Relaxed surfaces of Hf3N4 (P63/m)

Miller indices refer to the conventional cell with roughly a = 8.7 Å, c = 3.2 Å. A slab's termination, or an adsorbate's site, needn't be the most stable one. Unless it was free, the lattice is the bulk crystal's, which may come from another functional.

A (11-20) slab (18 Hf and 24 N atoms), relaxed in r2SCAN:
42
Lattice="3.2 0 0 0 14.8451 0 0 0 27.8562" pbc="T T F"
N 0.8 9.836 7.665
Hf 2.4 11.185 8.328
Hf 2.4 8.343 8.431
N 0.8 7.037 8.594
N 0.8 3.19 8.863
N 0.8 12.248 9.263
Hf 0.8 5.162 9.457
Hf 2.4 2.435 9.915
N 2.4 9.812 10.016
N 2.4 0.332 10.429
N 2.4 4.854 10.636
Hf 0.8 13.829 10.653
Hf 0.8 10.722 11.061
N 0.8 2.537 11.746
N 2.4 12.329 11.748
Hf 2.4 4.108 12.585
Hf 2.4 1.036 12.684
N 0.8 14.547 12.891
N 0.8 10.2 13.082
Hf 0.8 12.54 13.51
N 0.8 4.934 13.639
N 2.4 2.489 14.217
Hf 2.4 9.728 14.346
N 2.4 12.068 14.774
N 2.4 7.721 14.965
Hf 0.8 6.386 15.173
Hf 0.8 3.314 15.271
N 2.4 4.886 16.11
N 0.8 9.939 16.108
Hf 2.4 11.545 16.795
N 0.8 2.569 17.221
Hf 2.4 8.439 17.204
N 0.8 7.091 17.428
N 0.8 12.455 17.84
Hf 0.8 4.987 17.941
Hf 2.4 2.261 18.399
N 2.4 10.019 18.593
N 2.4 4.233 18.993
N 2.4 0.385 19.262
Hf 0.8 13.925 19.425
Hf 0.8 11.083 19.528
N 2.4 12.431 20.192

A (11-20) slab (18 Hf and 24 N atoms), relaxed in r2SCAN with the first 16 atoms held:
42
Lattice="3.2 0 0 0 14.8451 0 0 0 27.594" pbc="T T F"
Hf 2.4 4.085 11.523
Hf 2.4 1.014 11.785
N 0.8 10.225 12.034
N 0.8 14.54 11.993
Hf 0.8 12.522 12.541
N 0.8 4.925 12.562
N 2.4 2.498 13.259
Hf 2.4 9.745 13.28
N 2.4 7.727 13.828
N 2.4 12.043 13.787
Hf 0.8 6.408 14.036
Hf 0.8 3.337 14.298
N 2.4 4.948 15.053
N 0.8 9.897 15.053
Hf 2.4 11.508 15.809
Hf 2.4 8.437 16.071
N 0.675 6.912 7.567
N 0.768 3.03 7.849
Hf 2.269 8.115 7.759
Hf 0.767 4.997 8.374
Hf 2.364 2.329 8.943
N 2.182 9.377 9.294
N 2.273 12.173 9.413
N 2.398 0.312 9.528
N 2.372 4.759 9.554
Hf 0.772 13.827 9.804
Hf 0.557 10.525 9.944
N 0.81 2.503 10.777
N 2.597 12.459 10.842
N 0.799 7.123 16.238
N 0.792 2.801 16.363
Hf 0.788 5.13 16.845
N 0.8 12.365 16.821
N 2.407 9.969 17.545
Hf 2.39 2.158 17.552
N 2.377 0.186 17.853
N 2.39 4.967 18.141
Hf 0.764 13.82 18.314
Hf 0.801 10.985 18.521
N 2.42 12.359 19.153
N 0.79 2.799 19.253
Hf 2.39 3.948 19.827

A (21-30) slab (24 Hf and 32 N atoms), relaxed in r2SCAN:
56
Lattice="3.2 0 0 0 22.6762 0 0 0 25.9955" pbc="T T F"
N 0.868 2.868 7.905
N 0.833 19.153 7.938
N 0.736 9.719 7.978
N 1 6.737 8.357
Hf 2.651 8.035 8.46
Hf 2.47 1.91 8.79
Hf 0.867 4.702 8.838
Hf 2.433 18.253 8.827
Hf 2.391 10.861 8.904
N 2.435 22.417 8.927
Hf 0.834 21.013 9.015
N 2.46 4.226 9.951
N 0.775 11.716 10.074
N 2.432 19.781 10.065
N 2.421 9.185 10.284
N 0.833 17.209 10.383
N 0.84 1.727 10.599
Hf 2.424 0.094 11.3
Hf 0.84 9.891 11.466
N 0.829 21.479 11.45
Hf 2.421 16.449 11.636
Hf 0.828 19.414 11.589
Hf 2.388 3.101 11.716
Hf 0.817 12.964 11.78
N 2.406 14.327 11.811
N 2.341 11.325 12.556
N 2.43 18.555 12.63
N 0.794 3.662 12.906
N 2.406 1.221 13.042
N 0.771 9.004 13.317
N 0.859 16.234 13.392
N 0.794 13.232 14.136
Hf 0.812 1.782 14.232
Hf 2.383 14.595 14.167
Hf 0.779 11.11 14.311
Hf 2.372 8.145 14.359
N 2.371 6.08 14.497
Hf 2.36 17.668 14.481
Hf 0.776 4.789 14.648
N 2.36 3.156 15.349
N 2.367 10.35 15.564
N 0.779 18.374 15.663
N 0.768 7.778 15.883
N 2.425 15.843 15.874
N 0.74 0.657 15.996
Hf 2.366 6.546 16.933
N 0.765 5.142 17.02
Hf 0.809 16.698 17.043
Hf 2.333 0.181 17.109
Hf 0.767 9.306 17.121
Hf 0.73 2.973 17.158
Hf 0.549 19.524 17.488
N 2.2 20.823 17.59
N 2.332 2.015 18.042
N 2.367 8.406 18.009
N 2.464 17.84 17.97

A (12-30) slab (24 Hf and 32 N atoms), relaxed in r2SCAN with the first 24 atoms held:
56
Lattice="3.2 0 0 0 22.6762 0 0 0 27.6" pbc="T T F"
Hf 2.4 4.375 11.62
N 2.4 6.727 11.684
Hf 2.4 18.196 11.802
N 0.8 22.182 11.825
N 0.8 16.939 12.255
N 2.4 2.497 12.539
Hf 0.8 1.241 12.992
N 2.4 19.931 12.969
N 0.8 12.71 13.111
Hf 0.8 15.061 13.175
N 0.8 4.859 13.332
Hf 2.4 6.584 13.77
Hf 0.8 20.951 13.83
N 2.4 0 14.268
Hf 2.4 12.474 14.425
N 2.4 14.826 14.489
Hf 2.4 3.618 14.608
N 0.8 7.605 14.631
N 0.8 2.362 15.061
N 2.4 10.596 15.345
N 2.4 5.353 15.775
Hf 0.8 9.34 15.798
N 0.8 20.808 15.916
Hf 0.8 0.484 15.98
N 0.752 11.324 7.893
Hf 2.418 12.732 8.306
N 2.4 20.304 8.869
Hf 2.726 9.94 8.997
N 0.793 14.005 9.032
Hf 0.8 19.062 8.978
N 1.07 8.682 9.374
N 2.395 17.196 9.626
Hf 0.805 15.82 10.127
N 2.452 11.731 10.225
N 0.805 4.842 10.365
Hf 0.809 6.869 10.472
N 0.799 19.457 10.89
Hf 2.4 21.061 10.946
Hf 0.877 12.846 11.04
N 2.363 14.584 11.431
N 0.837 12.952 16.169
Hf 2.323 14.69 16.56
Hf 0.8 6.475 16.654
N 2.401 8.079 16.71
Hf 2.391 20.666 17.128
N 2.395 0.017 17.235
N 0.748 15.804 17.375
Hf 2.395 11.715 17.473
N 0.805 10.339 17.974
N 2.13 18.854 18.226
Hf 2.4 8.474 18.622
N 2.407 13.531 18.568
Hf 0.474 17.596 18.603
N 0.8 7.232 18.731
Hf 0.782 14.803 19.294
N 2.448 16.211 19.707
